Relaxed structures from a DFT study of the reaction Y* + ZrCl4(g) → [1 Zr in Y's place, with 1 Cl adsorbed]* + YCl3(g) at a top Y atom (originally bonded to 5 O) on bare bixbyite Y2O3(111)

They can include metastable forms and reference structures, such as a clean host or a free molecule. Learned potentials proposed many of the starting structures, and made any amorphous part.

A slab (ClO72Y47Zr), relaxed in r2SCAN+rVV10 with the first 40 atoms held:
121
Lattice="14.9658 0 0 -7.4829 12.9608 0 0 0 27.5" pbc="T T F"
O -0.028 6.558 6
O -1.793 9.699 6
O 1.81 9.658 6
O 3.585 6.307 6.317
O -3.818 6.697 6.316
O 0.222 12.912 6.317
O 9.199 3.11 6.449
O 7.665 6.412 6.45
O 10.955 0.029 6.457
O 5.573 3.434 6.451
O 2.027 3.454 6.459
O 9.457 9.473 6.458
Y -0.003 8.639 6.75
Y 7.278 2.026 6.811
Y 9.565 5.29 6.811
Y 5.596 5.64 6.811
Y -1.866 5.791 6.893
Y 3.394 8.45 6.894
Y -1.538 11.675 6.894
Y 11.103 2.109 7.04
Y 3.754 2.286 7.041
Y 1.62 5.534 7.039
Y 7.582 8.562 7.041
Y -3.504 8.785 7.039
Y 1.873 11.597 7.039
Y 0.318 2.337 7.259
Y -5.621 11.512 7.259
Y 5.294 12.068 7.259
O 1.976 0.774 7.368
O 13.301 1.325 7.368
O 7.161 10.857 7.368
O 5.379 0.816 7.641
O 11.563 4.25 7.64
O 5.496 7.889 7.642
O -0.355 4.382 7.806
O 3.86 10.463 7.805
O -3.515 11.071 7.805
O -1.696 7.598 8.076
O 1.743 7.694 8.076
O -0.058 10.624 8.076
O 7.548 2.299 8.973
O 5.674 5.274 8.981
O 9.207 5.393 8.985
O 10.997 1.914 9.21
O 3.632 2.484 9.219
O 7.821 8.564 9.216
O 2.033 12.127 9.339
O 0.28 2.109 9.448
O 2.006 5.138 9.369
O -4.063 8.642 9.359
O -5.807 11.654 9.433
O 5.513 12.16 9.439
Y 2.135 0.88 9.834
Y 5.588 1.318 9.83
Y 11.03 4.162 9.789
Y 5.842 7.465 9.811
Y 7.17 10.67 9.826
Y 13.122 1.399 9.876
Y 0.005 4.326 10.02
Y 7.454 4.329 9.994
Y -3.754 10.794 10.011
Y 3.733 10.793 10.019
Y 9.097 1.154 10.169
Y 3.936 4.479 10.233
Y 1.83 7.266 10.222
Y 9.38 7.291 10.235
Y -2.142 7.76 10.199
Y 0.297 10.917 10.211
O -0.287 6.537 10.609
O 1.995 9.459 10.637
O -1.717 9.936 10.569
O -2.012 3.521 10.683
O 5.452 9.466 10.665
O -3.446 12.938 10.673
O 7.174 0.066 10.846
O 11.334 6.14 10.817
O 3.96 6.74 10.827
O 5.764 3.235 11.063
O 9.28 3.372 11.071
O 7.4 6.351 11.058
O 7.546 10.977 11.95
O 13.142 0.973 12.019
O 1.698 1.056 11.962
O 0.341 4.255 12.24
O -3.987 10.526 12.227
O 3.652 11.182 12.197
O 9.497 0.882 12.3
O 3.41 4.384 12.404
O 9.586 7.768 12.436
O 0.246 10.702 12.522
O 1.654 7.351 12.711
O -2.007 7.846 12.655
Y -0.312 6.318 12.789
Y -1.876 10.087 12.756
Y 2.191 9.64 12.88
Y -1.631 3.109 12.986
Y 11.223 6.313 12.979
Y 3.835 6.557 13.001
Y 5.614 10.013 12.977
Y -3.969 12.82 12.989
Zr 9.361 2.973 13.064
Y 9.017 9.925 13.143
Y 0.034 12.939 13.085
Y 1.865 2.85 13.154
Y 5.416 3.357 13.216
Y 7.669 6.588 13.214
Y 14.946 0.006 13.275
Y 11.474 0.134 13.263
O 7.477 2.311 13.546
O 9.368 5.019 13.464
O 4.023 8.629 13.541
O -1.938 12.156 13.529
O -2.021 5.181 13.598
O 5.755 5.526 13.589
O 3.84 1.95 13.714
O 11.207 2.451 13.653
O 7.254 8.661 13.682
O 0.007 2.089 14.03
O -5.696 11.904 14.019
O 5.682 11.938 14.028
Cl 1.949 11.863 14.896

A slab (ClO72Y47Zr), relaxed in r2SCAN+rVV10 with the first 40 atoms held:
121
Lattice="14.9658 0 0 -7.4829 12.9608 0 0 0 27.5" pbc="T T F"
O -0.028 6.558 6
O -1.793 9.699 6
O 1.81 9.658 6
O 3.585 6.307 6.317
O -3.818 6.697 6.316
O 0.222 12.912 6.317
O 9.199 3.11 6.449
O 7.665 6.412 6.45
O 10.955 0.029 6.457
O 5.573 3.434 6.451
O 2.027 3.454 6.459
O 9.457 9.473 6.458
Y -0.003 8.639 6.75
Y 7.278 2.026 6.811
Y 9.565 5.29 6.811
Y 5.596 5.64 6.811
Y -1.866 5.791 6.893
Y 3.394 8.45 6.894
Y -1.538 11.675 6.894
Y 11.103 2.109 7.04
Y 3.754 2.286 7.041
Y 1.62 5.534 7.039
Y 7.582 8.562 7.041
Y -3.504 8.785 7.039
Y 1.873 11.597 7.039
Y 0.318 2.337 7.259
Y -5.621 11.512 7.259
Y 5.294 12.068 7.259
O 1.976 0.774 7.368
O 13.301 1.325 7.368
O 7.161 10.857 7.368
O 5.379 0.816 7.641
O 11.563 4.25 7.64
O 5.496 7.889 7.642
O -0.355 4.382 7.806
O 3.86 10.463 7.805
O -3.515 11.071 7.805
O -1.696 7.598 8.076
O 1.743 7.694 8.076
O -0.058 10.624 8.076
O 7.564 2.289 8.973
O 5.693 5.275 8.976
O 9.215 5.393 8.99
O 10.986 1.909 9.209
O 3.631 2.475 9.213
O 7.818 8.566 9.223
O 2.005 5.127 9.348
O 2.029 12.143 9.341
O 0.28 2.099 9.437
O -4.041 8.646 9.377
O -5.8 11.653 9.447
O 5.509 12.161 9.436
Y 5.564 1.336 9.806
Y 13.134 1.412 9.823
Y 11.033 4.168 9.79
Y 5.819 7.455 9.834
Y 7.174 10.665 9.832
Y 2.127 0.891 9.878
Y 0.005 4.327 10.02
Y 7.455 4.333 9.994
Y -3.743 10.793 10.023
Y 3.74 10.804 10.008
Y 9.1 1.163 10.178
Y 3.937 4.483 10.22
Y 1.826 7.234 10.215
Y 9.387 7.297 10.24
Y -2.106 7.739 10.224
Y 0.302 10.923 10.193
O -0.294 6.495 10.637
O 1.977 9.479 10.564
O -1.677 9.935 10.615
O -2.021 3.504 10.658
O 5.436 9.474 10.676
O -3.438 12.941 10.689
O 7.146 0.068 10.816
O 11.341 6.144 10.825
O 3.95 6.717 10.849
O 5.791 3.221 11.053
O 9.288 3.346 11.087
O 7.404 6.347 11.059
O 13.169 0.957 11.963
O 1.703 1.07 12.008
O 7.537 10.961 11.959
O 0.321 4.193 12.206
O -3.972 10.507 12.241
O 3.608 11.177 12.218
O 3.437 4.316 12.33
O 9.456 0.817 12.363
O 9.579 7.76 12.443
O 1.633 7.413 12.518
O -1.969 7.838 12.706
O 0.321 10.789 12.665
Y 2.179 9.537 12.755
Y -1.867 10.075 12.789
Y -0.229 6.238 12.886
Y 7.382 0.068 12.974
Y -1.613 3.107 12.961
Y 11.25 6.33 12.986
Y 5.592 9.983 12.989
Y -3.999 12.839 13.004
Y 11.554 0.176 13.133
Zr 9.358 2.99 13.08
Y 3.712 6.469 13.105
Y 9.014 9.911 13.145
Y 5.381 3.375 13.204
Y 7.642 6.583 13.217
Y 0.004 0.006 13.275
Y 1.859 2.937 13.287
O 9.366 5.011 13.476
O 3.988 8.595 13.541
O 7.469 2.326 13.553
O 11.206 2.424 13.629
O -2.03 5.152 13.572
O 5.725 5.532 13.579
O -1.969 12.148 13.553
O 3.847 1.945 13.741
O 7.242 8.657 13.691
O -0.035 2.06 14.031
O -5.705 11.885 14.033
O 5.646 11.944 14.017
Cl 1.763 5.362 14.903

A slab (ClO72Y47Zr), relaxed in r2SCAN+rVV10 with the first 40 atoms held:
121
Lattice="14.9658 0 0 -7.4829 12.9608 0 0 0 27.5" pbc="T T F"
O -0.028 6.558 6
O -1.793 9.699 6
O 1.81 9.658 6
O 3.585 6.307 6.317
O -3.818 6.697 6.316
O 0.222 12.912 6.317
O 9.199 3.11 6.449
O 7.665 6.412 6.45
O 10.955 0.029 6.457
O 5.573 3.434 6.451
O 2.027 3.454 6.459
O 9.457 9.473 6.458
Y -0.003 8.639 6.75
Y 7.278 2.026 6.811
Y 9.565 5.29 6.811
Y 5.596 5.64 6.811
Y -1.866 5.791 6.893
Y 3.394 8.45 6.894
Y -1.538 11.675 6.894
Y 11.103 2.109 7.04
Y 3.754 2.286 7.041
Y 1.62 5.534 7.039
Y 7.582 8.562 7.041
Y -3.504 8.785 7.039
Y 1.873 11.597 7.039
Y 0.318 2.337 7.259
Y -5.621 11.512 7.259
Y 5.294 12.068 7.259
O 1.976 0.774 7.368
O 13.301 1.325 7.368
O 7.161 10.857 7.368
O 5.379 0.816 7.641
O 11.563 4.25 7.64
O 5.496 7.889 7.642
O -0.355 4.382 7.806
O 3.86 10.463 7.805
O -3.515 11.071 7.805
O -1.696 7.598 8.076
O 1.743 7.694 8.076
O -0.058 10.624 8.076
O 7.559 2.281 8.98
O 5.676 5.266 8.976
O 9.205 5.371 8.984
O 10.989 1.912 9.217
O 3.631 2.488 9.212
O 7.809 8.571 9.216
O 0.283 2.103 9.435
O 2.02 5.122 9.352
O -4.05 8.653 9.353
O -5.808 11.658 9.436
O 2.022 12.123 9.359
O 5.505 12.155 9.449
Y 2.133 0.874 9.828
Y 5.568 1.331 9.808
Y 13.128 1.411 9.83
Y 11.036 4.193 9.813
Y 5.847 7.465 9.81
Y 7.187 10.665 9.876
Y 0.011 4.316 10.008
Y 7.456 4.329 9.994
Y -3.743 10.793 10.024
Y 3.734 10.795 10.019
Y 9.104 1.154 10.186
Y 3.944 4.476 10.23
Y 1.83 7.228 10.197
Y 9.388 7.293 10.223
Y -2.135 7.759 10.213
Y 0.267 10.904 10.219
O -0.268 6.505 10.565
O 1.957 9.445 10.609
O -1.71 9.96 10.643
O -2.003 3.513 10.667
O 5.434 9.465 10.691
O -3.447 12.955 10.664
O 7.146 0.06 10.823
O 11.327 6.165 10.847
O 3.966 6.736 10.821
O 7.38 6.33 11.047
O 5.763 3.227 11.065
O 9.284 3.348 11.09
O 13.159 0.973 11.97
O 1.68 1.055 11.955
O 7.547 10.947 12.003
O 0.337 4.236 12.226
O -4.015 10.558 12.207
O 3.587 11.172 12.231
O 9.453 0.821 12.369
O 3.405 4.386 12.402
O 9.508 7.771 12.352
O -1.908 7.824 12.521
O 1.667 7.314 12.662
O 0.296 10.759 12.712
Y -0.316 6.302 12.755
Y 2.166 9.536 12.787
Y -1.976 10.046 12.885
Y 7.382 0.042 12.981
Y -1.633 3.141 12.969
Y 3.853 6.544 12.995
Y 5.626 9.998 13.004
Y -4.006 12.821 12.98
Y 11.541 0.185 13.134
Zr 9.36 3.017 13.086
Y -3.725 6.489 13.086
Y 1.851 2.845 13.154
Y 5.398 3.37 13.216
Y 7.679 6.598 13.204
Y 9.093 9.87 13.279
Y 7.476 12.945 13.275
O 9.383 5.032 13.476
O -1.987 12.166 13.532
O 7.467 2.338 13.553
O 11.207 2.435 13.633
O -2.042 5.201 13.564
O 5.754 5.527 13.586
O 3.997 8.624 13.566
O 3.831 1.956 13.708
O 7.239 8.651 13.717
O -0.015 2.088 14.015
O -5.708 11.934 14.034
O 5.637 11.96 14.029
Cl -3.737 8.721 14.907
